Relaxed structures: Pnma GdGaO3(001) on P-3m1 CaMg2Bi2(01-11)

2 cells of GdGaO3(001) on 2 of CaMg2Bi2(01-11), with [1-10] along [1-213]; the film is strained by +2.6% and −4.4% in the plane and +1.0% along its normal. The learned potential PET-MAD placed the film on the substrate, for up to three pairs of terminations. DFT then relaxed up to 6 Å on each side of the interface, with the rest of the substrate held and the rest of the film rigid, and the same atoms of each slab alone.

The strained slab of Pnma GdGaO3(001) alone (28 Ga, 28 Gd and 84 O atoms), relaxed in r2SCAN+rVV10:
140
Lattice="-2.367 8.6799 0 -9.4682 0 0 0 0 32" pbc="T T F"
O -2.25 3.48 6.801
O -4.205 0.603 7.104
O -7.276 2.695 7.247
Ga -3.149 2.051 7.532
O -8.428 5.06 7.62
O -3.308 7.04 7.562
Gd -9.639 2.991 7.746
O -1.494 1.031 7.817
Ga -6.733 4.218 8.116
Gd -6.112 1.095 8.184
Gd -3.263 4.937 8.209
Gd -5.363 7.87 8.361
O -10.092 7.959 8.355
Ga -2.471 8.469 8.383
O -4.545 3.006 8.515
O -5.53 5.574 8.492
Ga -8.952 6.522 8.53
O -7.514 7.479 9.288
O -8.9 1.465 9.356
O -1.604 3.438 9.391
O -6.944 3.671 9.936
O -3.502 0.972 9.959
O -9.466 5.719 10.125
O -3.436 8.045 10.052
O -6.218 1.177 10.419
O -2.749 5.576 10.372
Gd -1.42 1.504 10.772
Ga -7.832 2.192 10.883
Gd -4.74 2.922 10.908
Ga -1.232 4.421 10.94
Gd -7.282 5.636 10.933
Ga -7.17 8.656 10.973
Ga -4.155 6.57 11.111
Gd -10.697 7.382 11.107
O -5.833 7.341 11.442
O -9.345 3.192 11.518
O -2.665 3.272 11.997
O -4.997 4.986 11.951
O -8.55 7.618 12.023
O -8.532 0.703 12.063
O -6.739 2.85 12.543
O -4.418 1.06 12.595
O -10.387 5.488 12.597
O -3.2 7.174 12.63
O -1.706 0.942 13.077
O -7.624 5.282 13.077
Ga -0.089 0.013 13.627
Gd -6.543 0.801 13.553
Ga -3.047 2.182 13.627
Ga -6.007 4.353 13.627
Gd -2.993 5.141 13.553
Ga -8.965 6.522 13.627
Gd -9.02 3.563 13.7
Gd -5.47 7.903 13.7
O -4.39 3.423 14.175
O -10.308 7.763 14.175
O -8.763 1.54 14.68
O -1.63 3.291 14.664
O -5.212 5.88 14.68
O -7.548 7.631 14.664
O -6.987 3.711 15.243
O -3.437 8.051 15.243
O -3.405 1.12 15.258
O -9.323 5.46 15.258
O -6.165 1.253 15.748
O -2.614 5.593 15.748
Gd -1.329 1.393 16.223
Gd -7.246 5.733 16.223
Ga -4.823 0.012 16.296
Ga -7.782 2.182 16.296
Ga -1.272 4.352 16.296
Ga -4.232 6.521 16.296
Gd -4.769 2.971 16.369
Gd -10.686 7.311 16.369
O -9.4 3.112 16.845
O -5.849 7.452 16.845
O -8.577 0.653 17.35
O -2.691 3.243 17.334
O -5.027 4.993 17.35
O -8.609 7.583 17.334
O -4.466 1.073 17.928
O -6.805 2.822 17.913
O -10.383 5.413 17.928
O -3.254 7.162 17.913
O -1.706 0.942 18.415
O -7.624 5.282 18.415
Gd -6.543 0.801 18.892
Gd -2.993 5.141 18.892
Ga -0.089 0.013 18.966
Ga -3.047 2.182 18.966
Gd -9.02 3.563 19.038
Ga -6.007 4.353 18.966
Ga -8.965 6.522 18.966
Gd -5.47 7.903 19.038
O -4.39 3.423 19.514
O -10.308 7.763 19.514
O -8.763 1.54 20.019
O -1.63 3.291 20.003
O -5.212 5.88 20.019
O -7.548 7.631 20.003
O -3.396 1.093 20.577
O -7.03 3.743 20.558
O -9.313 5.432 20.577
O -3.479 8.083 20.558
O -6.149 1.288 21.045
O -2.598 5.628 21.045
Gd -1.32 1.401 21.533
Gd -7.237 5.741 21.533
Ga -4.805 0.041 21.618
Ga -7.741 2.218 21.621
Ga -1.255 4.381 21.618
Ga -4.19 6.558 21.621
Gd -4.728 2.963 21.739
Gd -10.645 7.303 21.739
O -9.38 3.1 22.181
O -5.83 7.44 22.181
O -8.518 0.674 22.569
O -2.603 3.224 22.552
O -4.968 5.014 22.569
O -8.52 7.564 22.552
O -4.395 1.129 23.209
O -6.703 2.945 23.221
O -10.313 5.469 23.209
O -3.153 7.285 23.221
O -1.742 0.904 24.109
O -7.66 5.244 24.109
Ga -9.373 0.181 24.232
Ga -5.822 4.521 24.232
Gd -6.507 0.937 24.285
Ga -2.882 2.42 24.272
Gd -9.173 3.54 24.316
Gd -2.956 5.277 24.285
Ga -8.799 6.76 24.272
Gd -5.623 7.88 24.316
O -4.414 3.361 24.787
O -10.332 7.701 24.787
O -8.509 1.642 25.097
O -1.713 3.639 25.149
O -4.958 5.982 25.097
O -7.63 7.979 25.149
